Relaxed structures: P41212 SiO2(001) on Pnma NdBO3(101)

2 cells of SiO2(001) on 1 of NdBO3(101), with [100] along [010]; the film is strained by +1.7% and −0.3% in the plane and −0.6% along its normal. The learned potential PET-MAD placed the film on the substrate, for up to three pairs of terminations. DFT then relaxed up to 6 Å on each side of the interface, with the rest of the substrate held and the rest of the film rigid, and the same atoms of each slab alone.

The interface (16 B, 16 Nd, 92 O and 22 Si atoms), relaxed in r2SCAN+rVV10:
146
Lattice="5.0397 0 0 0 9.882 0 0 0 51.2" pbc="T T F"
O 2.561 9.73 6.878
O 4.987 9.722 6.873
B 3.777 0.336 7.246
Nd 1.255 1.925 7.392
O 0.081 4.059 7.729
O 2.432 4.036 7.761
O 3.784 1.481 8.048
B 1.257 4.675 8.028
Nd 1.258 8.095 8.022
O 3.779 7.421 8.552
O 1.262 5.838 8.78
Nd 3.778 5.14 9.475
B 3.779 8.417 9.488
O 1.262 1.739 9.703
O 2.603 8.977 9.914
O 4.958 8.975 9.912
B 1.262 2.937 10.393
Nd 3.782 1.344 10.482
O 0.081 3.482 10.797
O 2.442 3.475 10.811
O 2.6 6.395 11.609
O 4.957 6.393 11.607
B 3.779 6.934 12.046
Nd 1.26 8.481 11.968
O 0.076 0.837 12.508
O 2.443 0.837 12.508
Nd 1.26 4.672 12.798
O 3.78 8.085 12.812
B 1.26 1.421 12.889
O 3.78 4.05 13.45
O 1.26 2.479 13.754
B 3.78 5.109 14.315
Nd 3.78 1.858 14.407
O 1.26 8.326 14.393
O 2.596 5.692 14.697
O 4.963 5.692 14.697
B 1.26 9.496 15.1
Nd 3.78 7.92 15.198
O 0.076 0.17 15.522
O 2.443 0.17 15.522
O 2.596 3.077 16.337
O 4.963 3.077 16.337
Nd 1.26 5.209 16.661
B 3.78 3.633 16.759
O 0.076 7.437 17.162
O 2.443 7.437 17.162
Nd 1.26 1.39 17.452
O 3.78 4.803 17.466
B 1.26 8.02 17.544
O 3.78 0.768 18.105
O 1.26 9.079 18.409
B 3.78 1.827 18.969
O 1.26 5.044 19.047
Nd 3.78 8.457 19.061
O 2.596 2.41 19.351
O 4.963 2.41 19.351
B 1.25 6.203 19.773
Nd 3.775 4.628 19.851
O 0.067 6.749 20.197
O 2.427 6.765 20.209
O 2.6 9.624 20.945
O 4.962 9.637 21.176
Nd 1.25 1.891 21.315
B 3.738 0.305 21.472
O 2.395 4.138 21.719
O 0.048 4.098 21.898
O 3.65 1.496 22.133
B 1.25 4.691 22.209
Nd 1.337 7.939 22.178
O 3.796 7.311 22.787
O 1.294 5.742 23.088
O 1.02 1.549 23.685
Nd 3.736 5.127 23.675
B 3.769 8.175 23.854
O 2.731 9.035 23.955
B 1.156 2.723 24.361
Nd 3.558 1.282 24.53
O 2.333 3.344 24.488
O 4.886 8.154 24.686
O 5.014 3.229 24.925
O 4.251 5.425 25.878
O 4.871 0.447 26.148
Si 0.042 8.762 26.252
Si 4.69 4.005 26.393
O 1.502 8.259 26.732
O 3.47 3.099 27.002
O 0.911 3.726 27.327
O 4.019 8.098 27.286
Si 2.586 8.462 27.914
Si 2.335 3.597 28.049
O 2.529 0.117 28.43
O 2.723 5.058 28.59
O 2.306 7.55 29.221
O 2.292 2.579 29.288
Si 2.19 1.028 29.717
Si 2.22 6.039 29.768
O 0.674 0.783 30.203
O 0.692 5.738 30.207
O 3.2 0.743 30.946
O 3.197 5.78 31.026
Si 4.72 0.503 31.437
Si 4.72 5.444 31.437
O 4.91 3.904 31.876
O 4.91 8.845 31.876
O 0.007 1.432 32.717
O 0.007 6.373 32.717
Si 0.197 2.974 33.153
Si 0.197 7.914 33.153
O 1.726 3.202 33.615
O 1.726 8.143 33.615
O 4.245 3.313 34.38
O 4.245 8.254 34.38
Si 2.717 3.541 34.843
Si 2.717 8.482 34.843
O 2.527 0.142 35.28
O 2.527 5.083 35.28
O 2.389 2.613 36.123
O 2.389 7.554 36.123
Si 2.2 1.071 36.559
Si 2.2 6.012 36.559
O 0.671 0.842 37.022
O 0.671 5.783 37.022
O 3.192 0.732 37.786
O 3.192 5.673 37.786
Si 4.72 0.503 38.249
Si 4.72 5.444 38.249
O 4.91 3.904 38.688
O 4.91 8.845 38.688
O 5.025 1.432 39.537
O 5.025 6.373 39.537
Si 0.173 2.975 39.972
Si 0.173 7.916 39.972
O 1.687 3.191 40.477
O 1.687 8.132 40.477
O 4.207 3.331 41.18
O 4.207 8.272 41.18
Si 2.687 3.52 41.692
Si 2.687 8.461 41.692
O 2.429 0.104 42.163
O 2.429 5.045 42.163
O 2.482 2.529 42.955
O 2.482 7.47 42.955
Si 3.117 1.083 43.247
Si 3.117 6.024 43.247
O 4.234 0.707 44.189
O 4.234 5.648 44.189

The strained slab of P41212 SiO2(001) alone (44 O and 22 Si atoms), relaxed in r2SCAN+rVV10:
66
Lattice="5.0397 0 0 0 9.882 0 0 0 33.6" pbc="T T F"
O 4.734 3.047 7.23
Si 0.123 2.64 8.625
O 0.045 0.864 8.813
O 1.563 8.435 9.042
Si 0.214 9.258 9.07
O 1.65 2.868 9.193
O 4.097 8.284 9.524
O 4.225 3.045 9.935
Si 2.695 3.353 10.286
Si 2.659 8.485 10.256
O 2.509 4.929 10.673
O 2.591 0.097 10.826
O 2.402 7.407 11.392
O 2.381 2.582 11.712
Si 2.216 5.869 11.931
Si 2.208 1.049 12.091
O 0.659 0.726 12.444
O 0.708 5.727 12.484
O 3.227 5.63 13.172
O 3.178 0.64 13.31
Si 4.731 0.429 13.696
Si 4.731 5.37 13.696
O 4.921 3.829 14.135
O 4.921 8.77 14.135
O 0.018 1.357 14.976
O 0.018 6.298 14.976
Si 0.208 2.899 15.413
Si 0.208 7.84 15.413
O 1.737 3.127 15.874
O 1.737 8.068 15.874
O 4.256 3.238 16.639
O 4.256 8.179 16.639
Si 2.728 3.466 17.103
Si 2.728 8.407 17.103
O 2.538 0.067 17.54
O 2.538 5.008 17.54
O 2.4 2.538 18.383
O 2.4 7.479 18.383
Si 2.211 0.996 18.819
Si 2.211 5.937 18.819
O 0.682 0.767 19.281
O 0.682 5.708 19.281
O 3.203 0.657 20.046
O 3.203 5.598 20.046
Si 4.731 0.429 20.509
Si 4.731 5.37 20.509
O 4.921 3.829 20.948
O 4.921 8.77 20.948
O 5.036 1.358 21.796
O 5.036 6.298 21.796
Si 0.184 2.901 22.232
Si 0.184 7.841 22.232
O 1.698 3.116 22.737
O 1.698 8.057 22.737
O 4.218 3.256 23.439
O 4.218 8.197 23.439
Si 2.698 3.445 23.952
Si 2.698 8.386 23.952
O 2.439 0.029 24.423
O 2.439 4.97 24.423
O 2.493 2.454 25.215
O 2.493 7.395 25.215
Si 3.128 1.008 25.506
Si 3.128 5.949 25.506
O 4.245 0.632 26.448
O 4.245 5.573 26.448

The interface (16 B, 16 Nd, 92 O and 22 Si atoms), relaxed in r2SCAN+rVV10:
146
Lattice="5.0397 0 0 0 9.882 0 0 0 50.4" pbc="T T F"
O 2.561 9.73 6.676
O 4.987 9.722 6.671
B 3.777 0.336 7.044
Nd 1.255 1.925 7.19
O 0.081 4.059 7.527
O 2.432 4.036 7.559
O 3.784 1.481 7.846
B 1.257 4.675 7.826
Nd 1.258 8.095 7.82
O 3.779 7.421 8.35
O 1.262 5.838 8.578
Nd 3.778 5.14 9.273
B 3.779 8.417 9.286
O 1.262 1.739 9.501
O 2.603 8.977 9.712
O 4.958 8.975 9.71
B 1.262 2.937 10.191
Nd 3.782 1.344 10.28
O 0.081 3.482 10.595
O 2.442 3.475 10.609
O 2.6 6.395 11.406
O 4.957 6.393 11.405
B 3.779 6.934 11.844
Nd 1.26 8.481 11.766
O 0.076 0.837 12.306
O 2.443 0.837 12.306
Nd 1.26 4.672 12.596
O 3.78 8.085 12.61
B 1.26 1.421 12.687
O 3.78 4.05 13.248
O 1.26 2.479 13.552
B 3.78 5.109 14.113
Nd 3.78 1.858 14.205
O 1.26 8.326 14.191
O 2.596 5.692 14.495
O 4.963 5.692 14.495
B 1.26 9.496 14.898
Nd 3.78 7.92 14.996
O 0.076 0.17 15.319
O 2.443 0.17 15.319
O 2.596 3.077 16.135
O 4.963 3.077 16.135
Nd 1.26 5.209 16.459
B 3.78 3.633 16.557
O 0.076 7.437 16.96
O 2.443 7.437 16.96
Nd 1.26 1.39 17.25
O 3.78 4.803 17.264
B 1.26 8.02 17.342
O 3.78 0.768 17.902
O 1.26 9.079 18.206
B 3.78 1.827 18.767
O 1.26 5.044 18.845
Nd 3.78 8.457 18.859
O 2.596 2.41 19.149
O 4.963 2.41 19.149
B 1.248 6.202 19.577
Nd 3.774 4.627 19.653
O 0.063 6.749 19.994
O 2.426 6.759 20.022
O 2.614 9.635 20.733
O 4.978 9.624 20.973
Nd 1.257 1.902 21.11
B 3.759 0.313 21.246
O 2.405 4.117 21.541
O 0.056 4.135 21.688
O 3.698 1.524 21.872
B 1.267 4.699 22.013
Nd 1.35 7.953 21.992
O 3.836 7.343 22.649
O 1.328 5.746 22.896
O 1.057 1.681 23.489
Nd 3.768 5.151 23.487
B 3.78 8.287 23.644
O 2.723 9.128 23.683
B 1.242 2.805 24.24
Nd 3.682 1.343 24.267
O 2.46 3.347 24.414
O 4.909 8.422 24.45
O 0.083 3.342 24.812
O 4.435 5.638 25.597
O 4.847 0.626 26.023
Si 0.077 8.946 26.051
Si 4.961 4.29 26.223
O 1.581 8.496 26.432
O 1.359 4.186 26.924
O 4.093 8.223 27.075
O 3.902 3.516 27.157
Si 2.594 8.214 27.662
Si 2.46 3.481 27.87
O 2.179 1.928 28.181
O 2.35 6.746 28.278
O 2.36 9.296 28.848
O 2.448 4.299 29.258
Si 2.063 0.893 29.424
Si 2.081 5.841 29.577
O 0.565 1.014 30.006
O 0.517 5.981 29.969
O 3.091 1.226 30.632
O 3.029 6.255 30.808
Si 4.591 1.431 31.197
Si 4.591 6.372 31.197
O 4.781 2.972 31.635
O 4.781 7.912 31.635
O 4.917 0.503 32.476
O 4.917 5.444 32.476
Si 0.068 3.902 32.913
Si 0.068 8.843 32.913
O 1.597 3.674 33.375
O 1.597 8.615 33.375
O 4.116 3.563 34.14
O 4.116 8.504 34.14
Si 2.587 3.335 34.603
Si 2.587 8.276 34.603
O 2.397 1.793 35.04
O 2.397 6.734 35.04
O 2.26 4.263 35.883
O 2.26 9.204 35.883
Si 2.071 0.864 36.319
Si 2.071 5.805 36.319
O 0.542 1.093 36.782
O 0.542 6.034 36.782
O 3.062 1.203 37.546
O 3.062 6.144 37.546
Si 4.591 1.431 38.009
Si 4.591 6.372 38.009
O 4.781 2.972 38.448
O 4.781 7.912 38.448
O 4.921 0.506 39.294
O 4.921 5.447 39.294
Si 0.061 3.901 39.726
Si 0.061 8.841 39.726
O 1.59 3.669 40.19
O 1.59 8.61 40.19
O 4.11 3.582 40.958
O 4.11 8.523 40.958
Si 2.587 3.361 41.428
Si 2.587 8.302 41.428
O 2.431 1.818 41.883
O 2.431 6.759 41.883
O 2.19 4.327 42.665
O 2.19 9.268 42.665
Si 1.565 0.853 42.83
Si 1.565 5.794 42.83
O 0.313 1.231 43.587
O 0.313 6.172 43.587

The strained slab of P41212 SiO2(001) alone (44 O and 22 Si atoms), relaxed in r2SCAN+rVV10:
66
Lattice="5.0397 0 0 0 9.882 0 0 0 33.6" pbc="T T F"
O 4.565 2.964 7.317
Si 5.01 2.899 8.763
O 5.018 1.182 9.281
O 1.453 3.379 9.281
O 1.462 8.762 9.439
Si 0.105 9.568 9.507
O 3.981 8.599 9.928
O 4.05 3.493 9.984
Si 2.541 3.238 10.427
Si 2.526 8.274 10.58
O 2.405 6.729 10.932
O 2.453 1.701 11.016
O 2.228 4.217 11.706
O 2.291 9.148 11.906
Si 2.089 5.731 12.193
Si 2.097 0.837 12.301
O 0.534 1.009 12.694
O 0.588 6.019 12.713
O 3.106 6.072 13.41
O 3.059 1.162 13.545
Si 4.611 1.381 13.934
Si 4.611 6.322 13.934
O 4.802 2.922 14.373
O 4.802 7.862 14.373
O 4.938 0.453 15.214
O 4.938 5.394 15.214
Si 0.089 3.852 15.65
Si 0.089 8.793 15.65
O 1.618 3.624 16.112
O 1.618 8.565 16.112
O 4.137 3.513 16.877
O 4.137 8.454 16.877
Si 2.608 3.285 17.34
Si 2.608 8.226 17.34
O 2.418 1.743 17.777
O 2.418 6.684 17.777
O 2.281 4.213 18.62
O 2.281 9.154 18.62
Si 2.091 0.814 19.056
Si 2.091 5.755 19.056
O 0.563 1.043 19.519
O 0.563 5.984 19.519
O 3.083 1.153 20.283
O 3.083 6.094 20.283
Si 4.611 1.381 20.746
Si 4.611 6.322 20.746
O 4.802 2.922 21.185
O 4.802 7.862 21.185
O 4.942 0.456 22.031
O 4.942 5.397 22.031
Si 0.082 3.851 22.463
Si 0.082 8.791 22.463
O 1.611 3.619 22.927
O 1.611 8.56 22.927
O 4.13 3.532 23.695
O 4.13 8.473 23.695
Si 2.608 3.311 24.166
Si 2.608 8.252 24.166
O 2.451 1.768 24.621
O 2.451 6.709 24.621
O 2.211 4.277 25.403
O 2.211 9.218 25.403
Si 1.586 0.803 25.567
Si 1.586 5.744 25.567
O 0.333 1.181 26.324
O 0.333 6.122 26.324
